Relaxed surfaces of YCPd2B2 (I4/mmm)

Miller indices refer to the conventional cell with roughly a = 3.8 Å, c = 10.7 Å. A slab's termination, or an adsorbate's site, needn't be the most stable one. Unless it was free, the lattice is the bulk crystal's, which may come from another functional.

A (112) slab (10 B, 5 C, 10 Pd and 5 Y atoms), relaxed in r2SCAN:
30
Lattice="5.3043 0 0 0 6.0149 0 0 0 26.1186" pbc="T T F"
B 0 3.611 7.863
Pd 1.32 2.022 8.308
Pd 3.984 2.022 8.308
C 0 4.982 8.297
Y 2.652 4.853 8.464
B 0 0.324 8.886
B 2.652 2.388 9.936
Pd 1.329 0.655 10.658
Pd 3.975 0.655 10.658
Y 0 3.611 10.702
C 2.652 3.646 10.727
B 2.652 4.991 11.331
B 0 1.191 12.391
C 0 2.507 13.059
Y 2.652 2.507 13.059
Pd 1.324 5.514 13.059
Pd 3.98 5.514 13.059
B 0 3.823 13.727
B 2.652 0.022 14.787
Y 0 1.402 15.417
C 2.652 1.368 15.391
Pd 1.329 4.359 15.461
Pd 3.975 4.359 15.461
B 2.652 2.626 16.183
B 0 4.69 17.233
Y 2.652 0.161 17.655
C 0 0.031 17.822
Pd 1.32 2.992 17.81
Pd 3.984 2.992 17.81
B 0 1.402 18.256

A (110) slab (20 B, 10 C, 20 Pd and 10 Y atoms), relaxed in r2SCAN:
60
Lattice="5.3043 0 0 0 10.7973 0 0 0 28.5608" pbc="T T F"
Pd 1.326 2.699 7.656
Pd 3.978 2.699 7.656
B 2.652 1.578 8.904
B 0 3.821 8.904
C 2.652 0.105 8.987
C 0 5.294 8.987
Y 0 0.094 9.136
Y 2.652 5.304 9.136
B 0 6.697 9.264
B 2.652 9.498 9.264
Pd 1.326 8.098 10.12
Pd 3.978 8.098 10.12
Pd 1.326 2.699 10.352
Pd 3.978 2.699 10.352
B 2.652 6.872 11.49
B 0 9.324 11.49
C 0 0.001 11.645
C 2.652 5.398 11.645
Y 2.652 0.032 11.68
B 0 1.478 11.695
B 2.652 3.921 11.695
Y 0 5.367 11.68
Pd 1.326 8.098 12.86
Pd 3.978 8.098 12.86
Pd 1.326 2.699 13.027
Pd 3.978 2.699 13.027
B 0 6.874 14.183
B 2.652 9.322 14.183
Y 0 0 14.28
C 2.652 0 14.28
C 0 5.399 14.28
Y 2.652 5.399 14.28
B 2.652 1.475 14.378
B 0 3.924 14.378
Pd 1.326 8.098 15.534
Pd 3.978 8.098 15.534
Pd 1.326 2.699 15.701
Pd 3.978 2.699 15.701
C 0 -0.001 16.916
Y 0 5.43 16.881
C 2.652 5.399 16.916
B 2.652 6.877 16.866
B 0 9.319 16.866
Y 2.652 10.766 16.881
B 0 1.474 17.07
B 2.652 3.925 17.07
Pd 1.326 8.098 18.208
Pd 3.978 8.098 18.208
Pd 1.326 2.699 18.441
Pd 3.978 2.699 18.441
B 2.652 1.299 19.297
B 0 4.1 19.297
Y 2.652 5.493 19.424
Y 0 10.703 19.424
C 0 5.503 19.574
C 2.652 10.693 19.574
B 0 6.976 19.657
B 2.652 9.22 19.657
Pd 1.326 8.098 20.905
Pd 3.978 8.098 20.905

A (213) slab (28 B, 14 C, 28 Pd and 14 Y atoms), relaxed in r2SCAN:
84
Lattice="8.3869 0 0 -1.6774 11.9124 0 0 0 25.9426" pbc="T T F"
B 1.759 7.528 8.027
Y -1.445 11.841 8.017
B 2.438 1.523 8.061
Pd 0.828 2.869 8.136
Pd -0.013 8.814 8.185
C 1.828 6.171 8.45
C 2.558 0.139 8.485
Pd 2.564 9.308 8.744
Pd 3.388 3.297 8.783
B 1.767 4.801 8.986
B 0.878 10.651 9.015
B 7.508 2.318 9.219
Y 4.191 6.671 9.326
Y 4.903 0.645 9.354
B 6.664 8.318 9.412
Pd 5.094 9.716 9.508
Pd 5.931 3.692 9.555
C 7.485 1.033 9.944
C 6.671 6.98 9.986
Pd 0.026 4.31 10.259
Pd -0.829 10.148 10.365
B 6.672 5.614 10.535
B 5.851 11.596 10.54
Y 0.781 7.331 10.64
Y 1.654 1.533 10.74
B 4.258 3.051 10.731
B 3.381 9.055 10.707
Pd 2.56 4.573 11.038
Pd 1.697 10.482 11.078
C 4.159 1.765 11.481
C 3.334 7.771 11.456
Pd 5.037 4.931 11.814
Pd 4.206 10.879 11.817
B 4.17 0.421 12.093
B 3.384 6.437 12.076
Y 6.699 2.161 12.217
Y 5.864 8.07 12.246
B 0.836 3.88 12.281
B 0.013 9.709 12.386
Pd 7.535 5.265 12.62
Pd 6.716 11.259 12.598
C 0.824 2.539 12.916
C 0.015 8.377 13.026
Pd 1.69 5.651 13.323
Pd 0.832 11.57 13.345
B 0.826 1.207 13.557
Y 3.361 2.846 13.696
B 0.003 7.037 13.662
Y 2.527 8.755 13.725
B 5.842 4.479 13.867
B 5.056 10.495 13.85
Pd 5.019 0.037 14.126
Pd 4.189 5.985 14.128
C 5.892 3.145 14.486
C 5.066 9.151 14.461
Pd 7.528 0.434 14.865
Pd 6.665 6.343 14.905
B 5.844 1.861 15.236
B 4.967 7.865 15.212
Y -0.815 9.383 15.203
Y 0.057 3.585 15.303
B 2.554 5.302 15.407
B 1.697 11.232 15.402
Pd 1.668 0.768 15.578
Pd 0.812 6.606 15.684
C 2.555 3.937 15.956
C 1.74 9.883 15.998
Pd 4.132 1.2 16.434
Pd 3.294 7.224 16.388
B 2.562 2.598 16.531
Y 5.034 4.245 16.617
Y 4.323 10.271 16.589
B 1.717 8.598 16.724
B 8.348 0.265 16.928
B 7.458 6.115 16.957
Pd 6.662 1.608 17.199
Pd 5.837 7.619 17.16
C 7.398 4.745 17.493
C 6.668 10.777 17.457
Pd 0.851 2.102 17.758
Pd 0.01 8.047 17.807
B 7.466 3.389 17.915
B 6.788 9.393 17.882
Y 0.606 10.987 17.926

A (101) slab (16 B, 8 C, 16 Pd and 8 Y atoms), relaxed in r2SCAN:
48
Lattice="6.0149 0 0 2.3388 7.1275 0 0 0 29.4722" pbc="T T F"
Y 6.007 0.023 8.069
Pd 3.17 0.877 8.533
Pd 4.433 4.502 8.608
B 4.685 2.307 8.928
B 6.002 6.015 8.975
C 5.991 1.944 9.509
C 7.294 5.553 9.506
B 1.344 1.528 9.884
B 2.632 5.052 9.877
Pd 2.966 2.948 10.234
Pd 4.203 6.538 10.308
Y 6.033 3.948 11.096
Y 4.815 0.394 11.315
Pd 1.85 1.371 12.089
Pd 3.02 4.924 12.073
B 3.49 2.8 12.432
B 4.691 6.351 12.471
C 4.813 2.389 12.949
C 5.991 5.912 13.001
B 6.133 1.941 13.428
B 7.326 5.486 13.45
Pd 1.803 3.355 13.843
Pd 2.964 6.924 13.837
Y 4.855 4.325 14.7
Y 3.667 0.774 14.773
Pd 0.704 1.744 15.63
Pd 1.882 5.303 15.635
B 2.389 3.157 16.045
B 3.534 6.74 16.023
C 3.709 2.709 16.524
C 4.869 6.314 16.471
B 5.031 2.299 17.04
B 6.17 5.876 17.002
Pd 5.502 0.175 17.399
Pd 6.672 3.727 17.383
Y 3.706 4.705 18.157
Y 2.489 1.151 18.376
Pd 5.556 2.15 19.238
Pd 6.658 5.689 19.165
B 5.889 0.047 19.595
B 7.178 3.571 19.588
C 2.531 3.155 19.963
C 3.566 6.673 19.966
B 3.837 2.792 20.544
B 4.859 6.211 20.497
Pd 4.089 0.597 20.864
Pd 5.351 4.221 20.939
Y 2.514 5.076 21.403
